Relaxed structures from a DFT study of these cases:
- an O vacancy with added H near the interface of amorphous SiO2 on amorphous InGaZnO4
- an O vacancy near the interface of amorphous SiO2 on amorphous InGaZnO4

They can include metastable forms and reference structures, such as a clean host or a free molecule. Learned potentials proposed many of the starting structures, and made any amorphous part.

A periodic cell (Ga20HIn20O149Si35Zn20, charge +2, net moment 1 μB), relaxed in r2SCAN:
245
Lattice="11 0 0 0 11 0 0 0 26.3236" pbc="T T T"
O 6.769 4.594 0.033
Si 8.96 10.046 0.125
Zn 8.389 2.153 0.331
O 4.452 3.96 0.431
O 6.328 1.989 0.456
O 1.589 7.429 0.53
O 9.409 0.544 0.586
Ga 6.007 0.176 0.719
O 2.24 2.425 0.734
Zn 0.291 5.837 0.738
O 1.972 10.291 0.77
In 5.28 5.923 0.876
O 9.346 5.946 1.089
O 6.305 7.733 1.283
O 9.371 9.043 1.286
Zn 3.052 3.954 1.902
In 8.327 7.43 1.99
Ga 1.386 8.652 1.99
In 1.864 0.913 2.135
O 1.217 4.815 2.147
H 6.069 2.703 2.219
Zn 9.171 1.294 2.45
O 6.148 10.677 2.481
Zn 5.167 8.915 2.583
O 4.403 5.428 2.698
O 3.149 8.529 2.803
O 0.025 1.749 2.917
O 0.255 7.495 3.027
O 5.609 2.834 3.065
Ga 0.577 3.462 3.234
O 0.99 10.159 3.189
O 3.566 0.27 3.274
O 2.365 2.836 3.564
Ga 5.675 4.569 3.804
O 7.219 5.53 3.81
O 8.212 8.365 3.815
Zn 3.834 6.985 3.886
Zn 7.554 10.119 3.92
Zn 0.911 5.951 4.033
In 5.325 1.011 4.107
Ga 2.604 9.936 4.137
O 8.803 0.554 4.159
O 5.378 8.08 4.375
O 10.646 4.359 4.538
In 10.113 8.093 4.714
In 10.828 0.453 4.808
O 2.589 6.078 4.96
Zn 7.022 7.223 5.11
Ga 2.707 2.188 5.289
In 8.593 4.657 5.256
O 6.374 10.746 5.347
O 1.883 0.538 5.417
O 4.899 4.565 5.448
O 7.282 3.039 5.547
O 2.891 8.979 5.652
O 4.43 1.874 5.808
O 8.833 6.693 5.759
O 10.811 9.655 5.798
O 0.364 6.886 5.994
Zn 5.152 9.181 6.079
O 10.205 1.783 6.311
In 8.041 1.197 6.362
O 2.01 3.538 6.402
Ga 3.321 4.962 6.365
Ga 2.038 7.503 6.477
Zn 0.025 3.547 6.583
Ga 5.772 3.474 6.753
O 6.4 7.869 7.008
O 9.52 4.634 7.255
In 2.147 10.414 7.28
O 3.207 6.421 7.445
Ga 10.098 6.492 7.384
O 8.399 10.431 7.41
O 6.227 1.755 7.626
O 4.36 10.101 7.617
O 6.69 4.883 7.666
Zn 10.248 9.644 7.671
Ga 4.62 0.913 7.784
O 4.134 3.861 7.901
Ga 7.672 8.825 7.951
O 2.842 1.267 8.078
O 1.621 8.544 8.063
O 9.331 7.984 8.201
Ga 2.471 3.015 8.444
Zn 5.754 6.584 8.437
Zn 10.396 1.525 8.451
O 8.568 2.173 8.459
O 0.451 10.925 8.471
Ga 8.046 4.002 8.612
O 0.488 6.03 8.648
O 0.598 3.175 8.744
Ga 6.904 1.46 9.445
In 2.334 6.962 9.379
O 4.403 7.65 9.521
O 6.961 9.13 9.627
O 5.084 0.707 9.73
Ga 10.837 4.647 9.656
O 6.699 3.288 9.928
Zn 4.911 4.099 9.864
O 9.006 4.948 9.894
In 4.862 9.599 9.88
Zn 0.976 9.725 10.078
O 3.173 3.025 10.227
O 6.303 6.092 10.424
O 3.522 5.549 10.558
O 2.882 10.153 10.774
O 10.337 10.438 10.834
O 7.703 0.707 10.907
O 1.394 8.026 11.027
In 8.421 9.662 11.016
In 3.18 1.155 11.057
Ga 7.968 5.86 11.203
O 0.573 5.006 11.308
Ga 4.797 6.734 11.332
O 9.778 2.581 11.404
Zn 2.396 4.274 11.52
O 8.97 7.342 11.656
Ga 10.591 0.977 11.862
In 7.745 2.667 11.864
O 1.296 1.672 11.979
O 4.804 8.538 12.031
O 5.687 2.542 12.341
In 0.154 6.95 12.328
Zn 10.576 3.897 12.608
O 7.624 4.674 12.578
In 2.711 8.966 12.752
O 7.606 9.494 12.915
O 3.599 1.145 13.12
O 4.577 5.759 13.072
O 2.197 6.905 13.346
O 9.918 0.098 13.4
O 2.465 4.207 13.453
O 5.934 0.165 13.631
Si 5.118 1.574 13.554
O 10.234 5.554 13.627
Zn 8.517 7.885 13.585
Ga 5.762 9.228 13.557
O 10.416 8.433 13.664
O 1.362 10.208 13.737
Zn 7.907 0.224 13.836
In 5.974 4.263 13.905
Si 3.118 5.667 13.885
In 1.897 2.095 14.025
O 8.208 2.137 14.017
O 10.844 2.728 14.126
Si 10.829 9.928 14.133
O 6.586 7.752 14.397
O 4.053 9.246 14.5
O 5.138 2.572 14.795
Si 9.46 2.597 14.975
Si 9.747 5.507 15.172
O 8.626 6.695 15.377
O 9.082 4.079 15.52
O 3.393 5.712 15.475
O 6.35 5.313 15.565
Si 6.969 6.758 15.631
O 10.336 10.063 15.689
O 2.038 2.064 16.006
O 0.013 5.763 16.12
Si 4.013 9.739 16.07
O 9.715 1.592 16.208
O 5.339 10.653 16.219
O 7.861 10.829 16.409
O 2.7 10.562 16.5
Si 9.474 0.05 16.635
O 4.323 3.777 17.03
Si 3.546 5.17 17.003
O 6.629 7.445 17.05
O 4.199 8.514 17.094
Si 6.466 0.237 17.195
Si 2.417 1.038 17.162
O 6.274 1.833 17.362
O 2.047 5.024 17.625
Si 0.53 5.577 17.628
Si 4.92 2.573 17.897
Si 5.229 7.54 17.869
O 3.752 1.455 18.007
O 4.422 6.152 17.957
O 9.865 10.802 18.171
O 1.221 0.956 18.255
O 0.494 7.056 18.295
O 10.534 4.598 18.464
O 6.393 10.561 18.664
Si 10.845 0.754 19.054
O 9.985 2.117 19.273
O 5.685 8.113 19.326
O 5.334 3.167 19.36
O 2.53 8.161 19.622
Si 10.277 3.629 19.73
Si 1.085 7.431 19.736
Si 5.814 9.651 19.859
O 3.067 4.055 20.352
O 4.301 9.999 20.353
O 0.157 0.078 20.485
O 0.097 8.432 20.538
O 0.601 3.526 20.64
Si 4.648 3.92 20.589
O 1.277 6.064 20.574
O 9.095 4.22 20.715
O 5.184 5.435 20.832
Si 3.26 8.885 20.88
Si 1.719 4.591 21.028
O 6.726 9.865 21.175
Si 0.526 9.776 21.35
O 2.106 9.658 21.716
O 3.952 7.703 21.781
O 4.907 3.083 21.955
Si 4.916 6.441 22.062
Si 8.784 4.048 22.286
O 7.503 3.102 22.506
O 6.385 6.979 22.452
O 1.861 4.661 22.634
Si 6.67 10.431 22.701
O 6.017 0.909 22.823
O 10.747 9.853 22.756
Si 6.055 2.504 22.907
O 8.806 8.084 22.944
O 10.115 3.51 23.042
O 8.453 5.461 23.125
O 8.229 10.646 23.136
O 4.291 5.556 23.315
Si 7.738 6.94 23.272
Si 9.351 9.54 23.453
O 5.895 9.42 23.674
Si 2.846 4.996 23.837
O 5.715 2.983 24.443
Si 10.463 3.495 24.622
O 2.866 3.606 24.713
O 2.235 6.251 24.689
O 7.408 7 24.895
O 0.572 2.381 24.977
O 2.679 9.022 24.966
O 2.752 0.84 25.062
O 9.601 9.539 25.056
O 8.968 3.219 25.278
O 10.756 4.969 25.274
Si 2.136 2.329 25.424
In 5.952 8.563 25.482
In 8.6 5.342 25.599
Si 2.656 7.511 25.596
Si 2.967 10.399 25.804
Si 5.742 3.349 25.991
O 4.245 7.28 25.992
O 7.3 10.135 26.215
O 4.562 10.293 26.296

A periodic cell (Ga20HIn20O149Si35Zn20, charge +2, net moment 1 μB), relaxed in r2SCAN:
245
Lattice="11 0 0 0 11 0 0 0 26.3236" pbc="T T T"
O 6.93 4.497 0.081
O 4.688 10.246 0.087
O 7.593 10.047 0.174
Si 9.269 10.203 0.203
O 6.521 1.893 0.376
O 4.598 3.917 0.466
O 1.569 7.462 0.514
Zn 0.437 5.79 0.556
Ga 6.186 0.14 0.743
Zn 8.495 2.235 0.701
O 2.326 2.422 0.715
O 2.026 10.332 0.739
O 9.583 0.67 0.801
In 5.495 5.862 0.975
O 9.526 5.973 0.996
O 6.656 7.565 1.17
O 9.988 9.092 1.17
Zn 3.08 3.991 1.778
H 10.329 1.341 1.938
In 8.665 7.574 1.855
Ga 0.989 8.727 1.858
In 1.92 0.914 2.109
O 1.261 4.822 2.083
O 6.066 10.713 2.513
O 10.935 1.768 2.657
O 4.361 5.382 2.689
Zn 4.658 9.323 2.7
O 2.808 8.504 2.829
O 0.024 7.494 3.039
O 5.84 2.752 3.128
Ga 0.512 3.492 3.104
O 0.787 10.255 3.12
O 3.507 0.073 3.305
Zn 7.776 2.41 3.388
O 2.219 2.708 3.533
O 8.19 8.475 3.654
Ga 5.589 4.457 3.796
O 7.082 5.524 3.841
Zn 3.716 6.978 3.763
Zn 7.475 10.204 3.853
Zn 0.833 5.991 3.963
In 5.185 1.042 4.116
O 8.566 0.799 4.159
Ga 2.3 9.877 4.155
O 5.2 8.175 4.281
O 10.584 4.363 4.436
In 10.619 0.526 4.64
In 9.973 8.123 4.761
O 2.49 6.096 4.928
Zn 6.886 7.301 4.88
Ga 2.531 2.152 5.306
In 8.525 4.799 5.267
O 6.288 10.765 5.336
O 1.681 0.519 5.368
O 4.795 4.511 5.446
O 7.322 3.072 5.459
O 8.655 6.812 5.746
O 2.686 8.997 5.681
O 10.538 9.782 5.74
O 4.248 1.81 5.818
O 0.246 6.928 6.02
Zn 5.08 9.211 6.032
O 10.149 1.814 6.253
Ga 3.218 4.97 6.321
In 7.974 1.202 6.368
O 1.914 3.553 6.38
Zn 10.938 3.583 6.516
Ga 1.93 7.503 6.505
Ga 5.691 3.528 6.773
O 6.298 7.889 6.957
O 9.479 4.708 7.218
In 2.042 10.434 7.271
O 3.088 6.402 7.435
Ga 10.046 6.545 7.446
O 6.147 1.819 7.548
O 8.237 10.493 7.521
O 6.662 4.904 7.623
O 4.268 10.111 7.57
Ga 4.539 0.928 7.704
Zn 10.103 9.745 7.65
O 4.062 3.881 7.901
Ga 7.561 8.822 7.923
O 2.757 1.277 8.067
O 1.545 8.565 8.115
O 9.251 8.043 8.19
Zn 10.354 1.578 8.409
O 8.512 2.204 8.406
Ga 2.413 3.027 8.447
Zn 5.714 6.606 8.412
O 0.358 10.953 8.456
Ga 7.988 4.016 8.603
O 0.544 3.202 8.733
O 0.419 6.068 8.694
Ga 6.845 1.459 9.39
In 2.295 6.958 9.394
O 4.358 7.635 9.498
O 5.049 0.709 9.643
O 6.883 9.066 9.628
Ga 10.795 4.652 9.669
In 4.8 9.599 9.819
O 6.647 3.284 9.891
Zn 4.858 4.093 9.873
O 8.963 4.945 9.875
Zn 0.928 9.678 10.04
O 3.126 3.017 10.226
O 6.272 6.079 10.406
O 3.487 5.542 10.564
O 2.852 10.141 10.733
O 7.666 0.696 10.835
O 10.307 10.394 10.839
In 3.135 1.139 11.035
In 8.371 9.652 10.97
O 1.381 8.011 11.056
Ga 7.933 5.851 11.201
O 0.538 4.986 11.318
Ga 4.774 6.727 11.323
O 9.752 2.55 11.393
Zn 2.363 4.265 11.529
O 8.952 7.316 11.653
In 7.718 2.628 11.837
Ga 10.568 0.942 11.854
O 1.267 1.65 11.971
O 4.774 8.525 12.021
O 5.671 2.512 12.31
In 0.143 6.929 12.351
Zn 10.53 3.873 12.611
O 7.612 4.638 12.554
In 2.704 8.944 12.752
O 7.592 9.495 12.886
O 3.585 1.124 13.092
O 4.575 5.74 13.061
O 9.909 0.08 13.407
O 2.195 6.884 13.362
Si 5.103 1.554 13.532
O 2.461 4.19 13.453
Ga 5.757 9.21 13.539
O 5.923 0.15 13.636
O 10.231 5.532 13.644
Zn 8.51 7.885 13.567
O 10.405 8.417 13.675
O 1.359 10.19 13.725
Zn 7.897 0.202 13.855
In 5.974 4.246 13.9
Si 3.123 5.645 13.889
In 1.885 2.079 14.012
O 8.199 2.118 14.011
O 10.832 2.71 14.123
Si 10.829 9.912 14.134
O 6.608 7.736 14.373
O 4.07 9.223 14.505
O 5.125 2.559 14.769
Si 9.45 2.578 14.975
Si 9.749 5.485 15.192
O 8.639 6.682 15.392
O 9.07 4.059 15.521
O 3.425 5.68 15.474
O 6.36 5.306 15.55
Si 6.982 6.749 15.62
O 10.367 10.054 15.698
O 2.089 2.069 15.984
O 0.017 5.715 16.144
Si 4.039 9.715 16.076
O 9.718 1.578 16.21
O 5.379 10.605 16.249
O 7.891 10.797 16.423
O 2.732 10.56 16.476
Si 9.501 0.035 16.647
O 4.381 3.76 17.039
Si 3.587 5.144 17.005
O 6.633 7.449 17.028
Si 2.457 1.036 17.138
O 4.195 8.492 17.107
Si 6.502 0.205 17.222
O 6.306 1.803 17.37
O 2.088 4.988 17.619
Si 0.571 5.539 17.642
Si 4.958 2.552 17.912
Si 5.246 7.529 17.871
O 3.783 1.44 18.001
O 4.456 6.132 17.959
O 1.251 0.956 18.213
O 9.902 10.794 18.181
O 0.545 7.023 18.299
O 10.605 4.56 18.509
O 6.455 10.55 18.704
Si 10.907 0.735 19.051
O 10.06 2.093 19.313
O 5.727 8.097 19.322
O 5.364 3.132 19.381
O 2.589 8.091 19.637
Si 1.125 7.399 19.744
Si 10.364 3.597 19.782
Si 5.849 9.629 19.882
O 4.322 9.978 20.321
O 3.136 4.106 20.379
O 0.277 0.055 20.462
O 0.146 8.425 20.524
Si 4.711 3.902 20.62
O 1.275 6.044 20.604
O 0.682 3.504 20.707
O 9.172 4.172 20.755
O 5.311 5.394 20.867
Si 3.328 8.835 20.877
Si 1.783 4.599 21.078
O 6.702 9.807 21.243
Si 0.608 9.754 21.34
O 2.177 9.592 21.729
O 4.076 7.685 21.772
O 4.93 3.042 21.979
Si 5.048 6.429 22.075
Si 8.838 3.992 22.319
O 6.52 6.986 22.443
O 7.515 3.105 22.521
O 1.961 4.711 22.678
O 10.834 9.874 22.738
Si 6.734 10.412 22.758
O 6.053 0.88 22.872
Si 6.083 2.48 22.945
O 10.101 3.357 23.11
O 8.585 5.44 23.118
O 8.926 8.107 23.055
O 8.313 10.671 23.069
O 4.411 5.569 23.339
Si 7.867 6.924 23.285
Si 9.447 9.608 23.466
O 6.08 9.424 23.845
Si 2.974 4.998 23.876
O 5.766 2.983 24.469
Si 10.55 3.373 24.666
O 2.989 3.584 24.712
O 2.401 6.214 24.805
O 0.716 2.29 24.939
O 7.518 6.913 24.889
O 2.842 8.991 25.023
O 9.753 9.794 25.046
O 2.957 0.823 25.076
O 10.887 4.888 25.189
Si 2.275 2.291 25.397
O 9.145 3.12 25.49
In 8.706 5.263 25.584
In 6.155 8.476 25.616
Si 2.78 7.5 25.708
Si 3.113 10.381 25.838
Si 5.882 3.276 26.036
O 4.333 7.273 26.213

A periodic cell (Ga20HIn20O149Si35Zn20, charge +3), relaxed in r2SCAN:
245
Lattice="11 0 0 0 11 0 0 0 26.3236" pbc="T T T"
O 7.127 4.526 0.038
O 4.419 7.3 0.036
O 7.645 9.927 0.158
O 6.905 1.836 0.436
Zn 0.585 5.959 0.604
O 1.644 7.653 0.58
O 4.975 3.74 0.747
Ga 6.348 0.145 0.783
O 2.641 2.58 0.831
O 2.261 10.516 0.806
Zn 9.393 1.702 1.12
In 5.673 5.819 1.146
O 9.693 6.084 1.053
O 6.921 7.424 1.055
O 10.089 9.227 1.117
Ga 0.983 8.901 1.914
Zn 3.156 4.115 2.041
In 8.825 7.646 1.978
In 1.905 1.127 2.12
O 1.406 5.051 2.099
H 5.298 3.031 2.164
O 10.971 2.163 2.297
O 5.9 10.733 2.499
O 8.785 0.756 2.704
O 4.41 5.492 2.785
Zn 4.466 9.481 2.847
Ga 0.505 3.749 3.043
O 2.658 8.658 2.983
O 10.873 7.799 3.133
O 0.728 10.502 3.063
O 5.336 2.918 3.152
O 3.425 0.236 3.468
Zn 7.63 10.478 3.507
O 2.166 2.883 3.592
O 8.034 8.605 3.622
O 7.073 5.65 3.742
Zn 3.588 7.026 3.756
Zn 0.655 6.283 4.048
Ga 5.668 4.528 4.053
In 10.315 0.865 4.151
In 5.216 1.123 4.174
O 10.485 4.72 4.201
Ga 2.125 10.134 4.263
O 5.048 8.261 4.39
Zn 6.822 7.413 4.83
In 9.746 8.459 4.87
O 2.32 6.274 4.984
O 6.797 0.256 5.097
In 8.572 4.793 5.136
Ga 2.412 2.225 5.313
O 1.378 0.68 5.406
O 9.692 2.35 5.541
O 6.933 3.443 5.453
O 4.607 4.695 5.541
O 9.754 10.372 5.563
O 8.579 6.867 5.697
O 4.106 1.772 5.845
O 2.462 9.208 5.79
O 0.086 7.327 6.042
Zn 4.691 8.964 6.173
In 7.88 1.529 6.33
Ga 2.986 5.092 6.332
O 1.774 3.594 6.444
Ga 1.759 7.706 6.627
Zn 10.755 3.427 6.795
Ga 5.558 3.744 6.869
O 6.203 7.972 6.995
O 9.396 4.843 7.208
Ga 9.828 6.744 7.352
In 1.821 10.679 7.352
O 6.045 1.994 7.536
O 2.864 6.521 7.475
O 4.225 10.167 7.562
Zn 9.732 10.286 7.556
Ga 4.495 0.984 7.686
O 6.544 5.022 7.826
O 9.133 8.409 7.949
O 7.751 10.867 7.859
O 3.941 4.027 7.976
Ga 7.371 9.023 7.951
O 2.73 1.341 8.214
O 8.607 2.348 8.271
O 1.516 8.805 8.278
O 0.08 0.299 8.392
Ga 2.373 3.115 8.512
Zn 5.736 6.681 8.528
Ga 7.926 4.069 8.622
O 0.225 6.368 8.681
O 0.489 3.364 8.784
Ga 6.919 1.271 9.208
Zn 10.21 1.769 9.319
In 2.256 7.018 9.455
O 4.332 7.628 9.515
O 5.069 0.676 9.614
Ga 10.733 4.899 9.603
O 6.823 8.919 9.717
In 4.747 9.598 9.818
O 6.692 3.147 9.877
Zn 4.915 4.062 9.914
O 8.908 4.947 9.918
Zn 0.883 9.609 10.044
O 3.147 3.045 10.288
O 6.183 5.94 10.547
O 3.365 5.598 10.631
O 7.713 0.608 10.743
O 2.832 10.131 10.763
O 10.319 10.341 10.863
In 3.164 1.133 11.02
In 8.362 9.564 10.991
O 1.357 7.992 11.142
O 9.781 2.349 11.241
O 0.462 4.986 11.297
Ga 7.887 5.786 11.279
Ga 4.703 6.675 11.402
Zn 2.301 4.265 11.551
O 8.921 7.25 11.706
In 7.671 2.487 11.751
Ga 10.629 0.812 11.993
O 1.277 1.607 11.969
O 4.741 8.464 12.053
O 5.645 2.447 12.326
In 0.163 6.864 12.437
Zn 10.438 3.821 12.514
O 7.703 4.477 12.569
In 2.695 8.918 12.764
O 7.578 9.43 12.91
O 3.556 1.068 13.106
O 4.566 5.645 13.113
O 2.202 6.837 13.407
Si 5.076 1.48 13.544
O 2.413 4.147 13.48
Ga 5.744 9.128 13.547
O 9.875 10.964 13.472
O 5.888 0.072 13.627
Zn 8.496 7.827 13.61
O 10.288 5.436 13.708
O 1.329 10.136 13.733
O 10.394 8.322 13.753
Zn 7.849 0.111 13.929
In 6.006 4.137 13.895
Si 3.11 5.583 13.929
O 8.173 2.028 13.957
In 1.882 2.067 14.017
O 10.768 2.603 13.986
Si 10.826 9.816 14.193
O 6.608 7.669 14.412
O 4.067 9.138 14.519
O 5.115 2.473 14.789
Si 9.426 2.492 14.911
Si 9.752 5.39 15.238
O 8.632 6.581 15.417
O 9.065 3.954 15.506
O 6.348 5.215 15.543
O 3.377 5.617 15.519
Si 6.974 6.654 15.64
O 10.396 9.964 15.759
O 1.964 1.964 16.005
Si 4.041 9.639 16.077
O 9.737 1.507 16.153
O 10.96 5.601 16.277
O 5.371 10.545 16.25
O 7.883 10.764 16.341
O 2.723 10.475 16.446
Si 9.494 10.982 16.624
O 4.407 3.702 17.039
Si 3.57 5.06 17.03
Si 2.417 0.928 17.127
O 6.622 7.328 17.062
O 4.21 8.44 17.13
Si 6.511 0.143 17.195
O 6.295 1.732 17.387
O 2.086 4.793 17.657
Si 0.583 5.388 17.74
Si 4.931 2.469 17.903
Si 5.234 7.455 17.895
O 3.746 1.371 17.963
O 4.399 6.081 17.986
O 9.811 10.748 18.176
O 1.26 0.743 18.25
O 0.661 6.851 18.438
O 10.612 4.44 18.654
O 6.546 10.466 18.669
Si 10.909 0.536 19.073
O 5.736 8.05 19.34
O 10.19 1.935 19.447
O 5.29 3.025 19.394
O 2.691 8.136 19.638
Si 1.375 7.206 19.825
Si 10.415 3.445 19.902
Si 5.934 9.585 19.867
O 4.438 10.018 20.35
O 0.183 10.715 20.429
O 1.846 5.836 20.545
Si 4.783 3.763 20.707
O 4.988 5.371 20.726
O 0.361 8.064 20.763
O 0.68 3.501 20.89
O 9.154 3.843 20.904
Si 3.413 8.89 20.883
O 3.212 3.525 20.96
O 6.836 9.791 21.215
Si 1.917 4.419 21.296
Si 0.669 9.531 21.391
O 2.249 9.625 21.741
O 4.158 7.755 21.787
O 5.615 3.156 21.972
Si 4.992 6.393 21.975
O 6.553 6.703 22.222
Si 9.014 3.769 22.491
O 8.857 7.878 22.662
O 10.851 9.662 22.782
Si 6.79 10.262 22.767
O 1.889 4.755 22.887
O 6.129 0.736 22.999
O 7.96 2.57 23.022
Si 6.299 2.327 23.123
O 8.572 5.205 23.13
Si 7.839 6.711 23.14
O 8.41 10.529 23.203
O 10.321 3.245 23.301
O 4.402 5.605 23.291
Si 9.438 9.217 23.358
O 6.187 9.18 23.757
Si 3.016 5.121 23.977
Zn 8.938 1.373 24.39
O 5.91 2.869 24.593
O 7.546 6.838 24.73
Si 10.776 3.457 24.87
O 3.243 3.765 24.859
O 2.48 6.359 24.888
O 9.553 8.94 24.942
O 3.188 0.975 25.13
O 1.005 2.461 25.11
O 2.979 9.101 25.095
O 10.933 5.02 25.245
Si 2.573 2.445 25.535
In 6.215 8.404 25.638
O 9.43 2.976 25.696
In 8.823 5.405 25.679
Si 2.89 7.63 25.817
O 9.691 0.433 25.883
Si 3.308 10.509 25.879
Si 6.212 3.192 26.16
Si 9.287 9.907 26.217
O 4.907 10.306 26.277

A periodic cell (Ga20HIn20O149Si35Zn20, charge +3), relaxed in r2SCAN:
245
Lattice="11 0 0 0 11 0 0 0 26.3236" pbc="T T T"
Si 9.309 10 0.001
O 9.847 0.488 0.087
O 7.013 4.524 0.113
O 4.682 10.299 0.074
O 7.614 10.034 0.168
O 6.685 1.868 0.356
O 4.706 3.873 0.518
Zn 0.514 5.819 0.491
O 1.607 7.515 0.539
Ga 6.189 0.13 0.733
O 2.382 2.476 0.678
O 2.025 10.359 0.754
In 5.557 5.861 0.993
O 9.619 5.974 1.012
O 6.796 7.501 1.099
O 10.02 9.098 1.167
Zn 3.123 4.05 1.717
Ga 0.951 8.812 1.823
In 8.756 7.544 1.924
In 1.799 1.011 2.027
O 1.385 4.945 2.043
H 10.001 1.711 2.334
O 10.941 2.08 2.411
O 5.968 10.719 2.503
O 4.385 5.453 2.705
Zn 4.538 9.405 2.742
O 2.713 8.585 2.9
O 8.83 1.006 3.115
Ga 0.545 3.688 3.089
O 10.944 7.679 3.114
O 0.71 10.395 3.128
O 5.857 2.849 3.182
O 3.409 0.159 3.322
Zn 7.686 10.433 3.513
O 2.159 2.746 3.561
O 8.105 8.585 3.612
Zn 3.627 6.999 3.725
Zn 7.618 2.273 3.819
Ga 5.603 4.55 3.85
O 7.081 5.638 3.877
Zn 0.76 6.186 4.002
In 5.103 1.112 4.079
Ga 2.209 9.996 4.19
O 10.531 4.643 4.271
O 5.089 8.248 4.374
In 10.512 0.68 4.458
In 9.85 8.359 4.814
Zn 6.854 7.422 4.858
O 6.882 0.485 4.982
O 2.414 6.177 4.97
In 8.624 4.91 5.244
Ga 2.432 2.171 5.314
O 1.492 0.563 5.44
O 4.727 4.532 5.477
O 7.316 3.292 5.55
O 2.549 9.104 5.742
O 9.799 10.183 5.718
O 4.122 1.679 5.822
O 9.892 2.157 5.76
O 8.617 6.933 5.777
O 0.153 7.239 6.057
Zn 4.7 8.886 6.192
Ga 3.132 5.018 6.334
O 1.854 3.56 6.436
In 8.043 1.377 6.522
Ga 1.839 7.612 6.601
Zn 10.849 3.446 6.827
Ga 5.688 3.659 6.829
O 6.242 7.941 7.023
O 9.489 4.84 7.259
Ga 9.938 6.727 7.43
In 1.945 10.588 7.371
O 6.109 1.934 7.534
O 2.996 6.476 7.451
O 4.241 10.131 7.556
Ga 4.551 0.941 7.692
Zn 9.862 10.103 7.709
O 6.643 4.97 7.763
O 4.03 3.977 7.932
O 7.841 10.769 7.924
Ga 7.428 8.935 8.023
O 9.185 8.297 8.133
O 2.788 1.312 8.201
O 1.555 8.72 8.242
O 8.656 2.291 8.404
O 0.2 0.191 8.47
Ga 2.445 3.082 8.499
Zn 5.766 6.614 8.523
Ga 7.977 4.032 8.671
O 0.347 6.292 8.699
O 0.558 3.31 8.798
Ga 6.936 1.268 9.302
Zn 10.305 1.695 9.358
In 2.322 6.992 9.448
O 4.381 7.614 9.514
O 5.111 0.644 9.613
Ga 10.8 4.839 9.624
O 6.861 8.909 9.78
O 6.713 3.145 9.898
Zn 4.948 4.045 9.938
O 8.972 4.931 9.943
In 4.806 9.569 9.895
Zn 0.925 9.612 10.055
O 3.196 3.021 10.275
O 6.244 5.944 10.512
O 3.452 5.558 10.604
O 7.724 0.591 10.819
O 2.865 10.118 10.759
O 10.35 10.338 10.893
In 3.18 1.119 11.03
O 1.404 7.98 11.128
In 8.402 9.549 11.063
O 9.823 2.329 11.264
O 0.547 4.965 11.298
Ga 7.933 5.786 11.291
Ga 4.763 6.665 11.399
Zn 2.38 4.252 11.558
O 8.948 7.266 11.706
In 7.722 2.481 11.814
Ga 10.665 0.797 12.046
O 1.311 1.606 11.979
O 4.778 8.462 12.056
O 5.673 2.428 12.32
In 0.2 6.859 12.423
Zn 10.542 3.78 12.508
O 7.679 4.485 12.571
In 2.723 8.909 12.793
O 7.618 9.416 12.982
O 3.589 1.038 13.102
O 4.599 5.644 13.095
O 2.235 6.828 13.402
Si 5.106 1.466 13.541
O 2.458 4.143 13.484
O 9.894 10.942 13.503
O 5.925 0.066 13.635
O 10.252 5.416 13.617
Zn 8.53 7.802 13.637
Ga 5.774 9.116 13.581
O 1.348 10.132 13.744
O 10.438 8.301 13.758
In 6.013 4.136 13.916
Si 3.152 5.584 13.934
Zn 7.871 0.099 14.028
O 8.216 2.025 13.98
In 1.941 2.057 14.04
O 10.821 2.573 13.992
Si 10.85 9.795 14.222
O 6.599 7.612 14.397
O 4.086 9.146 14.528
O 5.115 2.47 14.779
Si 9.481 2.482 14.929
Si 9.79 5.391 15.175
O 8.657 6.569 15.382
O 9.141 3.954 15.507
O 3.461 5.625 15.509
O 6.399 5.179 15.574
Si 6.999 6.632 15.644
O 10.405 9.933 15.783
O 2.028 1.979 16.017
O 0.069 5.663 16.101
Si 4.065 9.644 16.098
O 9.785 1.483 16.154
O 5.403 10.543 16.245
O 7.908 10.771 16.363
O 2.75 10.482 16.476
Si 9.526 10.969 16.66
Si 3.609 5.088 17.042
O 4.384 3.694 17.061
O 6.671 7.337 17.052
O 4.251 8.425 17.122
Si 6.522 0.153 17.215
Si 2.449 0.943 17.158
O 6.309 1.745 17.372
O 2.104 4.94 17.635
Si 0.592 5.51 17.618
Si 4.956 2.479 17.93
Si 5.289 7.46 17.902
O 3.783 1.365 17.994
O 4.48 6.072 17.995
O 1.26 0.806 18.245
O 9.853 10.76 18.209
O 0.565 6.995 18.265
O 10.592 4.544 18.452
O 6.525 10.481 18.685
Si 10.893 0.677 19.071
O 10.1 2.071 19.257
O 5.773 8.054 19.34
O 5.355 3.038 19.405
O 2.593 8.147 19.555
Si 10.358 3.581 19.724
Si 1.167 7.386 19.699
Si 5.894 9.595 19.883
O 4.365 9.973 20.283
O 0.192 0.018 20.506
O 3.129 3.945 20.468
O 1.414 6.035 20.545
O 0.174 8.377 20.507
Si 4.718 3.823 20.645
O 0.655 3.538 20.675
O 9.125 4.114 20.659
O 5.248 5.35 20.804
Si 3.329 8.856 20.818
Si 1.793 4.575 21.088
O 6.731 9.815 21.248
Si 0.601 9.707 21.341
O 4.035 7.672 21.697
O 2.187 9.617 21.678
O 5.031 3.018 22.018
Si 5.002 6.415 21.991
Si 8.862 3.934 22.235
O 6.472 6.963 22.335
O 7.634 2.933 22.508
O 1.926 4.733 22.7
O 8.889 7.972 22.738
O 10.841 9.749 22.759
Si 6.751 10.357 22.786
O 6.098 0.831 22.969
Si 6.172 2.433 22.976
O 10.212 3.43 22.979
O 8.51 5.352 23.002
Si 7.832 6.833 23.133
O 8.336 10.543 23.152
O 4.397 5.585 23.283
Si 9.422 9.37 23.372
O 6.048 9.352 23.825
Si 2.986 5.026 23.866
O 5.906 2.995 24.495
Si 10.639 3.522 24.532
O 3.09 3.616 24.699
O 2.457 6.227 24.847
O 7.544 6.888 24.754
O 0.779 2.435 24.872
O 2.862 9.011 25.038
O 9.59 9.162 24.974
O 2.931 0.843 25.059
O 10.917 5.035 25.086
O 9.213 3.269 25.327
Si 2.32 2.344 25.362
In 8.746 5.352 25.587
In 6.233 8.431 25.59
Si 2.824 7.529 25.737
Si 3.114 10.413 25.837
Si 6.004 3.283 26.07
Zn 8.586 1.765 26.154
O 4.376 7.303 26.265
